Relaxed structures: Fm-3m KH(100) on Pmc21 AlInN2(010) [wurtzite (10-10)]

6 cells of KH(100) on 5 of AlInN2(010), with [001] along [001]; the film is strained by −2.5% and −4.5% in the plane and +0.6% along its normal. The learned potential PET-MAD placed the film on the substrate, for up to three pairs of terminations. DFT then relaxed up to 6 Å on each side of the interface, with the rest of the substrate held and the rest of the film rigid, and the same atoms of each slab alone.

The interface (40 Al, 42 H, 40 In, 42 K and 80 N atoms), relaxed in r2SCAN+rVV10:
244
Lattice="0 5.3682 0 -16.4402 0 0 0 0 53.76" pbc="T T F"
N -13.153 3.134 6.58
N -9.864 3.134 6.58
N -6.577 3.134 6.58
N -3.288 3.134 6.58
N 0 3.134 6.58
In -13.154 5.17 6.739
In -9.866 5.17 6.739
In -6.578 5.17 6.739
In -3.29 5.17 6.739
In -0.002 5.17 6.739
Al -14.796 2.661 7.364
Al -11.508 2.661 7.364
Al -8.22 2.661 7.364
Al -4.932 2.661 7.364
Al -1.644 2.661 7.364
N -14.798 0.783 7.603
N -11.51 0.783 7.603
N -8.222 0.783 7.603
N -4.934 0.783 7.603
N -1.646 0.783 7.603
N -14.797 3.475 9.128
N -11.509 3.475 9.128
N -8.221 3.475 9.128
N -4.933 3.475 9.128
N -1.645 3.475 9.128
Al -14.796 5.346 9.344
Al -11.508 5.346 9.344
Al -8.22 5.346 9.344
Al -4.932 5.346 9.344
Al -1.644 5.346 9.344
N -13.153 0.509 10.159
N -9.865 0.509 10.159
N -6.577 0.509 10.159
N -3.289 0.509 10.159
N -0.001 0.509 10.159
In -13.153 2.694 10.223
In -9.865 2.694 10.223
In -6.577 2.694 10.223
In -3.289 2.694 10.223
In -0.001 2.694 10.223
N -13.152 3.183 12.333
N -9.864 3.183 12.333
N -6.576 3.183 12.333
N -3.288 3.183 12.333
N 0 3.183 12.333
In -13.152 5.364 12.254
In -9.864 5.364 12.254
In -6.576 5.364 12.254
In -3.288 5.364 12.254
In 0 5.364 12.254
Al -14.796 2.673 13.197
Al -11.508 2.673 13.197
Al -8.22 2.673 13.197
Al -4.932 2.673 13.197
Al -1.644 2.673 13.197
N -14.796 0.796 13.349
N -11.508 0.796 13.349
N -8.22 0.796 13.349
N -4.932 0.796 13.349
N -1.644 0.796 13.349
N -14.796 3.481 14.893
N -11.508 3.481 14.893
N -8.22 3.481 14.893
N -4.932 3.481 14.893
N -1.644 3.481 14.893
Al -14.796 5.357 15.045
Al -11.508 5.357 15.045
Al -8.22 5.357 15.045
Al -4.932 5.357 15.045
Al -1.644 5.357 15.045
N -13.152 0.499 15.909
N -9.864 0.499 15.909
N -6.576 0.499 15.909
N -3.288 0.499 15.909
N 0 0.499 15.909
In -13.152 2.68 15.989
In -9.864 2.68 15.989
In -6.576 2.68 15.989
In -3.288 2.68 15.989
In 0 2.68 15.989
In -13.152 5.364 18.016
In -9.864 5.364 18.016
In -6.576 5.364 18.016
In -3.288 5.364 18.016
In 0 5.364 18.016
N -13.152 3.183 18.095
N -9.864 3.183 18.095
N -6.576 3.183 18.095
N -3.288 3.183 18.095
N 0 3.183 18.095
Al -14.796 2.673 18.959
Al -11.508 2.673 18.959
Al -8.22 2.673 18.959
Al -4.932 2.673 18.959
Al -1.644 2.673 18.959
N -14.796 0.796 19.111
N -11.508 0.796 19.111
N -8.22 0.796 19.111
N -4.932 0.796 19.111
N -1.644 0.796 19.111
N -14.796 3.481 20.655
N -11.508 3.481 20.655
N -8.22 3.481 20.655
N -4.932 3.481 20.655
N -1.644 3.481 20.655
Al -14.796 5.357 20.808
Al -11.508 5.357 20.808
Al -8.22 5.357 20.808
Al -4.932 5.357 20.808
Al -1.644 5.357 20.808
N -13.152 0.499 21.671
N -9.864 0.499 21.671
N -6.576 0.499 21.671
N -3.288 0.499 21.671
N 0 0.499 21.671
In -13.152 2.68 21.751
In -9.864 2.68 21.751
In -6.576 2.68 21.751
In -3.288 2.68 21.751
In 0 2.68 21.751
In -13.151 0.02 23.786
In -9.862 0 23.789
In -6.566 0.012 23.787
In -3.295 0.012 23.787
In 0 0.001 23.789
N -13.151 3.206 23.846
N -6.554 3.2 23.848
N -3.307 3.2 23.847
N -16.429 3.184 23.851
N -9.871 3.184 23.851
Al -14.774 2.677 24.686
Al -11.527 2.677 24.686
Al -8.189 2.67 24.657
Al -4.93 2.681 24.748
Al -1.671 2.67 24.656
N -14.795 0.803 24.89
N -11.506 0.803 24.891
N -8.223 0.8 24.867
N -4.931 0.804 24.875
N -1.639 0.8 24.867
N -14.782 3.475 26.422
N -11.518 3.474 26.421
N -8.208 3.472 26.352
N -1.652 3.472 26.351
N -4.929 3.493 26.48
Al -4.93 0.04 26.627
Al -8.175 5.338 26.603
Al -1.686 5.339 26.603
Al -14.768 5.363 26.626
Al -11.533 5.362 26.626
In -9.836 2.439 27.143
In -0.024 2.439 27.143
N -9.842 0.399 27.461
N -0.019 0.4 27.461
N -13.15 0.499 27.504
N -6.577 0.498 27.465
N -3.283 0.498 27.465
In -13.15 2.636 27.5
In -6.598 2.628 27.491
In -3.261 2.628 27.49
H -13.148 3.34 29.247
H -7.142 3.261 29.175
H -2.711 3.261 29.173
K -15.657 4.458 29.749
K -10.637 4.457 29.749
K -4.925 4.526 29.748
K -7.776 0.904 29.965
K -2.079 0.906 29.965
K -13.148 1.078 30.308
H -15.833 1.789 30.436
H -10.464 1.787 30.436
H -4.924 1.606 30.552
K -15.91 1.536 33.049
K -10.364 1.536 33.047
H -15.84 4.24 32.967
H -10.427 4.24 32.967
H -7.691 1.349 33.055
H -2.143 1.35 33.057
H -13.137 1.387 33.084
K -4.917 1.486 33.067
K -7.61 4.036 33.068
K -2.218 4.036 33.068
H -4.914 4.18 33.145
K -13.133 4.064 33.187
H -15.874 1.442 35.91
K -13.134 1.442 35.91
H -10.394 1.442 35.91
K -7.654 1.442 35.91
H -4.914 1.442 35.91
K -2.174 1.442 35.91
K -15.874 4.127 35.91
H -13.134 4.127 35.91
K -10.394 4.127 35.91
H -7.654 4.127 35.91
K -4.914 4.127 35.91
H -2.174 4.127 35.91
K -15.874 1.442 38.739
H -13.134 1.442 38.739
K -10.394 1.442 38.739
H -7.654 1.442 38.739
K -4.914 1.442 38.739
H -2.174 1.442 38.739
H -15.874 4.127 38.739
K -13.134 4.127 38.739
H -10.394 4.127 38.739
K -7.654 4.127 38.739
H -4.914 4.127 38.739
K -2.174 4.127 38.739
H -15.874 1.442 41.569
K -13.134 1.442 41.569
H -10.394 1.442 41.569
K -7.654 1.442 41.569
H -4.914 1.442 41.569
K -2.174 1.442 41.569
K -15.874 4.127 41.569
H -13.134 4.127 41.569
K -10.394 4.127 41.569
H -7.654 4.127 41.569
K -4.914 4.127 41.569
H -2.174 4.127 41.569
K -15.871 1.446 44.381
H -13.134 1.448 44.382
K -10.391 1.446 44.381
H -7.654 1.448 44.382
K -4.911 1.446 44.381
H -2.174 1.448 44.382
H -15.874 4.132 44.382
K -13.131 4.13 44.381
H -10.394 4.132 44.382
K -7.651 4.13 44.381
H -4.914 4.132 44.382
K -2.171 4.13 44.381
H -15.888 1.438 47.17
K -13.14 1.441 47.227
H -10.408 1.438 47.17
K -7.66 1.441 47.227
H -4.928 1.438 47.17
K -2.18 1.441 47.227
K -15.88 4.125 47.227
H -13.148 4.122 47.17
K -10.4 4.125 47.227
H -7.668 4.122 47.17
K -4.92 4.125 47.227
H -2.188 4.122 47.17

The strained slab of Fm-3m KH(100) alone (42 H and 42 K atoms), relaxed in r2SCAN+rVV10:
84
Lattice="0 5.3682 0 -16.4402 0 0 0 0 30.24" pbc="T T F"
K -13.138 1.461 6.643
K -7.658 1.464 6.631
K -2.179 1.463 6.644
K -15.881 4.146 6.629
K -10.401 4.144 6.634
K -4.92 4.145 6.633
H -15.893 1.453 6.692
H -10.415 1.454 6.698
H -4.931 1.456 6.695
H -13.153 4.143 6.698
H -7.673 4.143 6.692
H -2.193 4.139 6.698
K -15.87 1.474 9.481
H -13.142 1.468 9.482
K -10.39 1.464 9.489
H -7.66 1.472 9.476
K -4.912 1.467 9.484
H -2.179 1.471 9.482
K -13.133 4.15 9.485
H -15.881 4.159 9.483
H -10.4 4.152 9.486
K -7.652 4.153 9.486
H -4.92 4.151 9.483
K -2.17 4.156 9.488
H -15.869 1.463 12.294
K -13.129 1.463 12.294
H -10.389 1.463 12.294
K -7.649 1.463 12.294
H -4.909 1.463 12.294
K -2.169 1.463 12.294
K -15.869 4.147 12.294
H -13.129 4.147 12.294
K -10.389 4.147 12.294
H -7.649 4.147 12.294
K -4.909 4.147 12.294
H -2.169 4.147 12.294
K -15.869 1.463 15.123
H -13.129 1.463 15.123
K -10.389 1.463 15.123
H -7.649 1.463 15.123
K -4.909 1.463 15.123
H -2.169 1.463 15.123
H -15.869 4.147 15.123
K -13.129 4.147 15.123
H -10.389 4.147 15.123
K -7.649 4.147 15.123
H -4.909 4.147 15.123
K -2.169 4.147 15.123
H -15.869 1.463 17.953
K -13.129 1.463 17.953
H -10.389 1.463 17.953
K -7.649 1.463 17.953
H -4.909 1.463 17.953
K -2.169 1.463 17.953
K -15.869 4.147 17.953
H -13.129 4.147 17.953
K -10.389 4.147 17.953
H -7.649 4.147 17.953
K -4.909 4.147 17.953
H -2.169 4.147 17.953
K -15.866 1.466 20.765
H -13.129 1.468 20.766
K -10.386 1.466 20.765
H -7.649 1.468 20.766
K -4.906 1.466 20.765
H -2.168 1.468 20.766
H -15.869 4.152 20.766
K -13.126 4.15 20.765
H -10.389 4.152 20.766
K -7.646 4.15 20.765
H -4.909 4.152 20.766
K -2.166 4.15 20.765
H -15.883 1.458 23.554
K -13.135 1.461 23.611
H -10.403 1.458 23.554
K -7.655 1.461 23.611
H -4.923 1.458 23.554
K -2.175 1.461 23.611
K -15.875 4.145 23.611
H -13.143 4.143 23.554
K -10.395 4.145 23.611
H -7.663 4.143 23.554
K -4.915 4.145 23.611
H -2.183 4.143 23.554
